Relaxed point defects in CdCa2O3 (C2/m)

Each is one defect in a periodic cell, named by the atoms that it adds and removes. Nearby atoms may have rearranged, and its site needn't be the most stable one. Unless it was free, the lattice is the bulk crystal's, which may come from another functional.

La in place of one Ca atom (Ca39Cd20LaO60, charge +1), relaxed in r2SCAN:
120
Lattice="3.8965 -10.1218 5.4652 -3.8965 -10.1218 -5.4652 10.7142 5.0609 -5.4646" pbc="T T T"
O 7.801 -5.056 -9.546
Ca 5.84 -8.413 -8.199
Ca 2.924 -6.766 -8.195
Ca 5.843 -5.066 -8.194
Ca 8.774 -3.369 -8.179
Ca 8.79 0 -8.131
O 3.887 -5.056 -6.853
O 6.829 -10.123 -6.84
O 3.907 -8.444 -6.845
O 0.981 -6.738 -6.848
O 6.825 -6.739 -6.849
O 6.823 -3.39 -6.838
Cd 1.955 -11.797 -5.481
Cd 7.745 -11.832 -5.466
Ca -0.969 -10.123 -5.463
Ca 4.864 -10.122 -5.461
La 10.715 -10.122 -5.461
Cd 1.961 -8.445 -5.466
Cd 7.742 -8.41 -5.465
Cd 4.857 -6.737 -5.465
Ca 1.953 -5.06 -5.469
Ca 7.787 -5.059 -5.467
Cd 4.863 -3.385 -5.449
Cd 7.79 -1.688 -5.449
Cd 7.792 1.688 -5.449
O 5.864 -15.178 -4.083
O 2.926 -13.504 -4.097
O 8.768 -13.488 -4.091
O -0.006 -11.792 -4.093
O 5.84 -11.799 -4.083
O 2.931 -10.126 -4.077
O -0.007 -8.444 -4.081
O 5.836 -8.444 -4.082
O 8.768 -6.755 -4.092
O 2.91 -6.739 -4.085
O -0.011 -5.06 -4.089
O 5.855 -5.066 -4.082
O 11.697 -5.066 -4.08
O 2.911 -3.384 -4.082
O 8.763 -3.388 -4.085
O 5.837 -1.679 -4.081
O 11.678 -1.683 -4.092
O 8.78 0 -4.078
O 11.68 1.683 -4.092
O 8.763 3.388 -4.083
O 11.686 -11.81 -4.045
O 8.766 -10.122 -4.047
O 11.687 -8.434 -4.045
Ca 0.992 -13.45 -2.802
Ca -1.956 -11.813 -2.751
Ca 3.913 -15.183 -2.749
Ca 6.812 -13.478 -2.727
Ca 9.724 -11.853 -2.664
Ca 3.902 -11.826 -2.738
Ca 0.974 -10.116 -2.737
Ca 6.8 -10.122 -2.716
Ca 3.894 -8.416 -2.735
Ca 9.723 -8.39 -2.666
Ca 0.978 -6.77 -2.731
Ca 6.809 -6.763 -2.73
Ca 12.67 -6.752 -2.714
Ca 3.896 -5.061 -2.735
Ca 9.739 -5.055 -2.731
Ca 0.98 -3.352 -2.73
Ca 6.819 -3.356 -2.734
Ca 3.895 -1.705 -2.73
Ca 9.735 -1.708 -2.735
Ca 6.818 0 -2.73
O 1.946 -18.549 -1.372
O -0.971 -16.868 -1.421
O 1.947 -15.182 -1.419
O -0.971 -13.496 -1.42
O 4.874 -13.505 -1.382
O 1.946 -11.816 -1.374
O 7.789 -11.8 -1.369
O -0.983 -10.127 -1.384
O 4.85 -10.127 -1.382
O 10.7 -10.121 -1.376
O 1.951 -8.449 -1.382
O 7.79 -8.444 -1.373
O -0.966 -6.743 -1.374
O 4.872 -6.741 -1.383
O 10.72 -6.731 -1.373
O 1.934 -5.061 -1.387
O 7.787 -5.064 -1.391
O -0.964 -3.378 -1.374
O 4.877 -3.382 -1.384
O 10.722 -3.383 -1.385
O 1.951 -1.673 -1.38
O 7.804 -1.677 -1.383
O 4.858 0.005 -1.383
Cd 0 -18.613 0
Cd 2.972 -16.894 0.001
Cd 2.97 -13.472 0.001
Cd 0 -11.752 0
Cd 5.85 -11.801 0.005
Ca 2.924 -10.12 0.003
Ca 8.76 -10.121 0.019
Cd -0.001 -8.432 -0.001
Cd 5.845 -8.445 -0.01
Cd 2.922 -6.749 -0.016
Cd 8.766 -6.737 0.01
Ca 0 -5.061 0
Ca 5.85 -5.061 -0.018
Ca 11.687 -5.063 -0.002
Cd 2.924 -3.373 -0.017
Cd 8.761 -3.382 -0.005
Cd 0 -1.689 0
O 3.889 -11.8 1.385
O 6.824 -10.118 1.392
O 3.89 -8.452 1.373
O 9.738 -8.441 1.383
O 6.821 -6.739 1.372
O 3.91 -5.062 1.377
Ca 4.872 -10.127 2.731
Ca 1.941 -8.43 2.714
Ca 7.801 -8.419 2.73
Ca 4.889 -6.794 2.665
Ca 1.921 -5.061 2.665
O 2.914 -10.117 4.081

La in place of one Ca atom (Ca19Cd10LaO30, charge +1), loosely relaxed in HSE06:
60
Lattice="7.7921 0 -5.4647 6.8187 5.0609 5.4653 6.8187 -5.0609 5.4653" pbc="T T T"
O 8.781 0 -4.079
Ca 9.745 -1.701 -2.724
Ca 6.821 0 -2.73
Ca 9.745 1.701 -2.724
O 7.801 -1.677 -1.373
O 4.862 0 -1.386
O 10.732 0 -1.371
O 7.802 1.677 -1.373
Cd 5.849 -1.672 -0.004
Cd 11.644 -1.713 -0.002
Ca 2.918 0 -0.012
Ca 8.771 0 -0.01
Cd 5.849 1.672 -0.004
Cd 11.644 1.714 -0.002
O 12.673 -3.367 1.367
O 3.888 -1.679 1.371
O 9.742 -1.684 1.37
O 15.583 -1.686 1.395
O 6.831 0 1.38
O 12.673 -0.001 1.398
O 3.888 1.679 1.37
O 9.743 1.684 1.37
O 15.583 1.685 1.396
O 12.673 3.368 1.368
Ca 10.716 -3.359 2.73
Ca 7.809 -1.735 2.672
Ca 4.846 0 2.674
Ca 10.716 0 2.731
Ca 7.809 1.735 2.671
Ca 10.716 3.359 2.73
Ca 13.627 -1.732 2.787
Ca 16.584 -0.001 2.784
Ca 13.626 1.731 2.787
O 8.761 -3.37 4.093
O 5.852 -1.683 4.063
O 11.692 -1.685 4.089
O 17.546 -1.678 4.089
O 8.757 0 4.062
O 14.604 -0.001 4.082
O 5.853 1.683 4.063
O 11.692 1.684 4.089
O 17.546 1.677 4.088
O 8.76 3.369 4.094
Cd 6.82 -3.429 5.462
Cd 9.79 -1.714 5.461
Cd 15.585 -1.672 5.464
La 6.82 0 5.467
Ca 12.662 0 5.468
Ca 18.517 0 5.474
Cd 9.791 1.714 5.461
Cd 15.585 1.672 5.464
Cd 6.821 3.429 5.462
O 13.631 -1.675 6.832
O 10.702 0.001 6.832
O 16.572 0.001 6.846
O 13.632 1.676 6.832
Ca 11.689 -1.702 8.184
Ca 14.613 0 8.189
Ca 11.69 1.702 8.184
O 12.653 0 9.538

La in place of one Ca atom (Ca19Cd10LaO30, atomic moments summing to 0.6 μB), loosely relaxed in HSE06:
60
Lattice="7.7921 0 -5.4647 6.8187 5.0609 5.4653 6.8187 -5.0609 5.4653" pbc="T T T"
O 8.792 0.002 -4.068
Ca 9.745 -1.705 -2.727
Ca 6.821 0 -2.73
Ca 9.745 1.704 -2.726
O 7.808 -1.669 -1.377
O 4.855 -0.002 -1.39
O 10.717 -0.002 -1.382
O 7.807 1.667 -1.379
Cd 5.848 -1.671 -0.005
Cd 11.645 -1.711 -0.001
Ca 2.916 0 -0.013
Ca 8.774 0 -0.007
Cd 5.848 1.672 -0.005
Cd 11.647 1.712 -0.001
O 12.664 -3.379 1.378
O 3.885 -1.672 1.378
O 9.738 -1.677 1.379
O 15.576 -1.668 1.416
O 6.838 0.002 1.378
O 12.689 0.002 1.414
O 3.885 1.673 1.376
O 9.738 1.679 1.377
O 15.576 1.67 1.413
O 12.665 3.382 1.381
Ca 10.717 -3.358 2.731
Ca 7.806 -1.734 2.674
Ca 4.849 0 2.675
Ca 10.718 0 2.729
Ca 7.805 1.734 2.675
Ca 10.718 3.358 2.731
Ca 13.624 -1.741 2.79
Ca 16.593 0 2.789
Ca 13.624 1.741 2.79
O 5.853 -1.676 4.047
O 8.752 -0.002 4.047
O 5.853 1.674 4.044
O 8.768 -3.381 4.078
O 11.694 -1.678 4.084
O 17.549 -1.675 4.085
O 14.596 -0.002 4.076
O 11.695 1.676 4.082
O 17.549 1.674 4.083
O 8.769 3.378 4.081
La 6.82 0 5.448
Cd 6.821 -3.429 5.462
Cd 9.786 -1.713 5.461
Cd 15.585 -1.671 5.464
Ca 12.662 0 5.468
Ca 18.518 0 5.47
Cd 9.788 1.713 5.461
Cd 15.586 1.671 5.464
Cd 6.82 3.429 5.462
O 13.628 -1.669 6.839
O 10.716 0.002 6.84
O 16.58 0.002 6.85
O 13.627 1.67 6.837
Ca 11.688 -1.702 8.185
Ca 14.612 0 8.189
Ca 11.687 1.702 8.185
O 12.643 -0.002 9.527
